Relaxed surfaces of CsLi3Ni10Te2O18 (C2/m)

Miller indices refer to the conventional cell with roughly a = 5.2 Å, b = 9.0 Å, c = 16.9 Å, beta = 91.8°. A slab's termination, or an adsorbate's site, needn't be the most stable one. Unless it was free, the lattice is the bulk crystal's, which may come from another functional.

A (22-3) slab (5 Cs, 15 Li, 50 Ni, 90 O and 10 Te atoms, net moment 19.4 μB), relaxed in r2SCAN+U with the first 97 atoms held:
170
Lattice="5.1953 0 0 1.9177 36.0143 0 0 0 30.9289" pbc="T T F"
O 3.896 25.866 12.414
O 3.175 20.956 12.529
Te 3.671 32.429 12.615
O 4.395 0.363 12.699
Ni 5.676 24.886 12.688
Ni 1.748 4.153 12.902
O 4.254 8.046 12.991
O 2.246 15.814 13.038
Ni 4.859 19.802 12.995
O 5.311 31.523 12.965
Ni 2.82 35.443 13.063
O 2.299 23.84 13.213
O 3.45 3.172 13.283
Ni 4.011 14.724 13.319
Ni 0.832 7.134 13.385
Cs 5.019 10.929 13.352
O 1.393 18.685 13.422
O 4.462 34.031 13.491
Ni 3.941 22.429 13.641
Ni 5.179 2.055 13.71
O 2.598 6.043 13.666
O 5.784 13.812 13.713
O 1.45 26.349 13.739
Ni 3.095 17.705 13.802
O 5.644 21.494 14.006
Ni 6.28 32.985 14.017
Te 3.09 25.443 14.089
O 1.669 0.902 14.175
O 2.865 32.006 14.29
Li 3.456 0.106 14.413
Li 4.322 4.514 14.404
O 4.999 16.297 14.361
Li 2.25 20.317 14.408
O 1.635 8.628 14.527
O 4.697 24.338 14.456
O 0.915 3.719 14.641
Te 1.411 15.192 14.728
Ni 3.416 7.649 14.8
O 4.052 19.14 14.811
Ni 1.406 22.93 15.015
Ni 2.599 2.565 15.107
O 3.051 14.286 15.077
O 3.912 26.823 15.103
Ni 5.755 18.205 15.175
O 1.903 34.592 15.15
O 5.234 6.603 15.326
O 3.107 21.95 15.395
Ni 3.669 33.501 15.431
O 4.329 1.448 15.534
Ni 5.685 25.911 15.498
Cs 4.677 29.706 15.464
O 2.202 16.794 15.603
Ni 1.681 5.192 15.754
Ni 4.837 20.833 15.822
O 2.255 24.82 15.779
O 5.442 32.589 15.825
Ni 0.835 0.468 15.914
O 4.385 9.111 15.852
O 3.384 4.257 16.118
Ni 4.02 15.748 16.129
Te 0.83 8.206 16.201
O 1.326 19.679 16.288
O 5.801 14.769 16.402
Li 5.186 3.08 16.521
Li 3.114 18.883 16.525
Li 3.98 23.292 16.516
O 4.657 35.074 16.473
O 2.437 7.101 16.568
O 6.488 27.406 16.639
O 5.767 22.496 16.754
Te 6.264 33.969 16.84
O 1.792 1.903 16.923
Ni 3.074 26.426 16.912
Ni 4.341 5.693 17.127
O 1.652 9.586 17.216
Ni 2.257 21.342 17.219
O 2.709 33.063 17.189
Ni 3.495 0.968 17.287
O 4.838 17.354 17.262
O 4.892 25.38 17.438
O 0.847 4.713 17.507
Ni 1.409 16.264 17.544
Ni 3.425 8.674 17.61
Cs 2.417 12.469 17.577
O 3.986 20.225 17.646
O 7.055 35.572 17.716
Ni 2.577 3.595 17.934
O 5.19 7.583 17.891
O 3.182 15.352 17.938
Ni 1.338 23.969 17.866
Ni 5.688 19.245 18.027
O 4.043 27.889 17.964
O 3.041 23.034 18.23
Ni 3.677 34.525 18.241
Te 5.683 26.983 18.314
O 4.261 2.442 18.4
O 5.458 33.546 18.514
O 1.487 24.183 8.206
Ni 3.15 23.295 8.614
O 4.879 22.25 9.091
O 4.105 24.786 9.47
Ni 1.356 20.932 9.615
Te 5.744 23.87 9.801
O 2.914 19.974 9.88
O 4.343 6.984 10.313
O 2.143 22.742 10.279
Li 2.174 3.008 10.36
O 3.793 2.217 10.476
Ni 0.819 6.147 10.718
Ni 4.037 21.302 10.775
O 1.36 25.251 10.871
Ni 0.077 1.111 11.037
Cs 2.257 28.004 11.109
O 4.651 33.15 11.057
O 2.493 5.062 11.153
O 5.767 20.416 11.276
Ni 3.134 24.342 11.268
Ni 6.29 32.135 11.347
O 1.693 0.029 11.395
Ni 4.336 3.656 11.568
O 1.802 7.586 11.608
O 4.901 23.318 11.57
O 2.748 31.136 11.587
Ni 2.343 19.336 11.653
Ni 5.185 34.982 11.756
O 0.885 2.739 11.853
Te 3.434 6.655 11.918
O 3.925 18.224 12.153
Li 2.669 1.527 12.254
Li 1.393 21.803 12.325
O 2.067 33.592 12.32
O 5.023 5.508 12.371
Li 5.564 17.393 12.469
Li 1.845 6.145 18.277
Li 0.868 1.569 18.6
O 2.415 17.887 18.562
Li 4.793 21.869 18.626
O 2.088 25.83 18.62
O 3.465 5.205 18.837
Te 4.005 16.745 19.009
O 1.352 20.66 19.081
Ni 5.141 4.048 19.215
Ni 4.17 24.419 19.168
O 5.634 15.805 19.324
O 6.609 28.29 19.339
O 2.519 0.107 19.38
Ni 3.098 19.747 19.36
O 5.746 23.373 19.538
Ni 3.066 27.269 19.584
Cs 2.086 31.204 19.591
Ni 6.202 35.04 19.66
O 1.75 3.088 19.789
O 4.947 18.331 19.781
Ni 2.167 22.284 19.893
O 4.706 26.272 19.878
Ni 3.42 1.943 20.133
O 2.782 34.161 20.057
Ni 1.424 17.25 20.208
Li 3.022 4.463 20.466
O 3.63 21.174 20.475
O 3.094 16.405 20.614
Li 5.259 20.404 20.558
O 0.066 0.664 20.653
O 4.463 3.427 21.027
Te 3.582 35.517 21.142
Ni 0.825 2.424 21.333
O 5.221 34.618 21.464
O 2.512 1.146 21.84
Ni 4.251 0.078 22.348
O 2.647 35.228 22.738
